Relaxed point defects in CaMo2O4 (Fd-3m)

Each is one defect in a periodic cell, named by the atoms that it adds and removes. Nearby atoms may have rearranged, and its site needn't be the most stable one. Unless it was free, the lattice is the bulk crystal's, which may come from another functional.

One O vacancy (Ca16Mo32O63), relaxed in r2SCAN+U:
111
Lattice="0 -9.0406 -9.0406 0 -18.0811 0 -9.3424 9.0406 0" pbc="T T T"
O -2.544 -17.978 -8.907
O -4.502 -15.909 -8.896
O -7.19 -13.489 -8.896
O -9.149 -11.415 -8.905
O -2.535 -8.943 -8.905
O -4.479 -6.885 -8.906
O -7.198 -4.418 -8.906
O -9.154 -2.374 -8.903
Ca -3.508 -21.474 -7.915
Ca -8.136 -16.901 -7.85
Ca -3.502 -12.433 -7.906
Ca -8.179 -7.913 -7.915
O -4.48 -17.969 -6.914
O -2.586 -15.929 -6.89
O -9.144 -13.471 -6.919
O -7.203 -11.473 -6.897
O -4.481 -8.947 -6.91
O -2.529 -6.884 -6.916
O -9.157 -4.423 -6.913
O -7.199 -2.363 -6.913
Mo -0.002 -20.373 -6.763
Mo -2.343 -18.065 -6.764
Mo -4.762 -15.827 -6.763
Mo -6.992 -13.638 -6.756
Mo 0.001 -11.318 -6.765
Mo -2.334 -9.024 -6.766
Mo -4.673 -6.802 -6.764
Mo -7.009 -4.506 -6.763
O -2.147 -20.208 -6.683
O -0.193 -18.227 -6.684
O -4.871 -13.708 -6.675
O -2.144 -11.165 -6.676
O -0.181 -9.169 -6.701
O -6.818 -6.648 -6.682
O -4.865 -4.66 -6.681
Ca -1.181 -14.703 -5.653
Ca -5.851 -10.187 -5.657
Ca -1.162 -5.652 -5.655
Ca -5.844 -1.112 -5.653
Mo -7.003 -15.831 -4.664
O -0.194 -20.212 -4.622
O -2.147 -18.219 -4.623
O -4.869 -15.68 -4.631
O -6.81 -13.701 -4.627
O -0.189 -11.161 -4.623
O -2.139 -9.173 -4.625
O -4.864 -6.647 -4.62
O -6.817 -4.66 -4.62
Mo -0.002 -18.07 -4.541
Mo -4.67 -13.542 -4.523
Mo -2.333 -11.313 -4.533
Mo -7.01 -6.802 -4.539
Mo -4.671 -4.504 -4.539
Mo -2.339 -2.28 -4.537
Mo -9.335 0.021 -4.548
O -2.526 -13.457 -4.381
O -4.48 -11.4 -4.381
O -7.198 -8.947 -4.381
O -9.157 -6.886 -4.383
O -2.525 -4.423 -4.384
O -4.486 -2.359 -4.384
O -7.197 0.114 -4.38
O -9.144 2.159 -4.396
Ca -3.509 -16.95 -3.394
Ca -8.172 -12.434 -3.392
Ca -3.499 -7.911 -3.386
Ca -8.174 -3.387 -3.389
O -4.476 -13.454 -2.389
O -2.524 -11.398 -2.39
O -9.157 -8.944 -2.402
O -7.203 -6.887 -2.401
O -4.475 -4.416 -2.399
O -2.527 -2.363 -2.395
O -9.154 0.101 -2.407
O -7.179 2.161 -2.435
Mo -9.324 2.244 -2.258
Mo -0.001 -15.845 -2.24
O -2.146 -15.686 -2.157
O -0.186 -13.703 -2.157
Mo -2.33 -13.543 -2.239
Mo -4.671 -11.31 -2.238
O -6.817 -11.166 -2.155
O -4.869 -9.169 -2.15
Mo -7.015 -9.025 -2.237
O -0.187 -4.656 -2.16
Mo -2.332 -4.507 -2.242
Mo -4.673 -2.275 -2.241
O -4.863 -0.134 -2.155
Mo -7.008 0.027 -2.244
O -2.135 -6.65 -2.143
O -6.818 -2.124 -2.144
Ca -5.84 -5.651 -1.151
Ca -1.163 -10.164 -1.122
Ca -1.165 -1.129 -1.123
Ca -5.846 3.381 -1.14
O -0.178 -15.706 -0.087
O -2.137 -13.702 -0.097
O -4.869 -11.152 -0.096
O -6.843 -9.161 -0.083
O -0.205 -6.655 -0.107
O -2.148 -4.657 -0.096
O -4.861 -2.132 -0.095
O -6.823 -0.155 -0.093
Mo -4.688 -9.012 -0.007
Mo -2.354 -6.796 -0.001
Mo -9.335 -4.515 -0.013
Mo -0.002 -4.513 -0.017
Mo -7.005 -2.299 -0.003
Mo -4.678 0.011 -0.013
Mo -2.333 2.237 -0.014
Mo -7.013 6.767 -0.012
